Relaxed surfaces of FePt4 (I4/m)

Miller indices refer to the conventional cell with roughly a = 6.2 Å, c = 3.9 Å. A slab's termination, or an adsorbate's site, needn't be the most stable one. Unless it was free, the lattice is the bulk crystal's, which may come from another functional.

A (121) slab (5 Fe and 20 Pt atoms, net moment 24.5 μB), relaxed in r2SCAN:
25
Lattice="4.7722 0 0 2.4159 6.9052 0 0 0 23.2664" pbc="T T F"
Pt 0.765 1.346 7.149
Pt 3.14 2.78 7.135
Pt 3.161 5.528 7.114
Pt 5.605 6.904 7.097
Fe 5.564 4.152 7.244
Fe 4.764 0.002 9.338
Pt 4.779 5.557 9.341
Pt 2.394 1.361 9.43
Pt 4.81 2.753 9.392
Pt 2.384 4.142 9.386
Pt 3.979 1.406 11.626
Fe 1.611 2.776 11.633
Pt 4.015 4.145 11.64
Pt 6.42 5.546 11.593
Pt 1.573 0.006 11.673
Pt 5.599 4.19 13.837
Pt 0.837 1.41 13.88
Pt 3.184 2.798 13.875
Fe 3.23 5.55 13.928
Pt 5.63 6.9 13.925
Fe 2.429 1.4 16.023
Pt 4.853 2.772 16.131
Pt 2.456 4.206 16.117
Pt 0.06 0.024 16.152
Pt 4.805 5.553 16.169

A (231) slab (14 Fe and 56 Pt atoms, net moment 67 μB), relaxed in r2SCAN:
70
Lattice="4.7722 0 0 -1.4915 19.8791 0 0 0 25.1735" pbc="T T F"
Fe 3.219 19.739 7.384
Pt 0.885 18.5 7.517
Pt 1.536 8.419 7.596
Pt 3.262 17.148 7.808
Pt 3.933 7.133 7.875
Pt 0.901 15.805 8.03
Pt 1.588 5.768 8.072
Pt 3.244 14.526 8.344
Pt 3.943 4.52 8.363
Fe 0.874 13.222 8.745
Pt 4.027 1.898 8.84
Fe 1.598 3.249 8.785
Pt 3.26 11.916 8.922
Pt 0.889 10.563 9.144
Pt 1.634 0.638 9.165
Pt 3.312 9.274 9.442
Pt 2.516 19.124 9.685
Pt 0.784 7.808 10.022
Pt 0.078 17.746 10.014
Fe 3.188 6.383 10.236
Fe 2.477 16.37 10.226
Pt 0.078 15.06 10.518
Pt 0.777 5.08 10.571
Pt 3.169 3.693 10.893
Pt 2.461 13.675 10.863
Pt 0.133 12.311 11.142
Pt 0.824 2.345 11.196
Pt 3.189 1.032 11.544
Pt 2.487 10.958 11.46
Fe 0.079 9.654 11.791
Fe -0.699 19.59 11.841
Pt 2.481 8.318 12.025
Pt 1.677 18.251 12.122
Pt 0.032 6.952 12.457
Pt -0.728 16.899 12.477
Pt 2.444 5.606 12.716
Pt 1.712 15.538 12.696
Pt -0.006 4.241 13.148
Pt -0.693 14.187 13.051
Fe 1.683 12.847 13.333
Fe 2.396 2.904 13.382
Pt -0.714 11.526 13.63
Pt -0.012 1.6 13.714
Pt 2.342 0.247 14.032
Pt 1.652 10.213 13.977
Pt 4.078 8.865 14.28
Pt 3.295 18.763 14.311
Pt 1.698 7.478 14.603
Pt 0.906 17.378 14.655
Fe 4.059 6.175 14.937
Fe 3.279 16.068 14.948
Pt 1.691 4.75 15.151
Pt 0.906 14.691 15.159
Pt 3.24 13.313 15.489
Pt 3.935 3.284 15.732
Pt 1.586 1.995 16.03
Pt 0.841 11.92 16.009
Pt 3.987 0.642 16.252
Pt 3.22 10.661 16.333
Fe 0.878 9.309 16.389
Fe 0.11 19.215 16.428
Pt 3.305 8.039 16.811
Pt 2.512 17.911 16.83
Pt 0.888 6.79 17.102
Pt 0.083 16.632 17.144
Pt 3.314 5.425 17.299
Pt 2.494 15.29 17.366
Pt 0.939 4.139 17.577
Pt 0.099 13.938 17.656
Fe 2.537 12.698 17.79
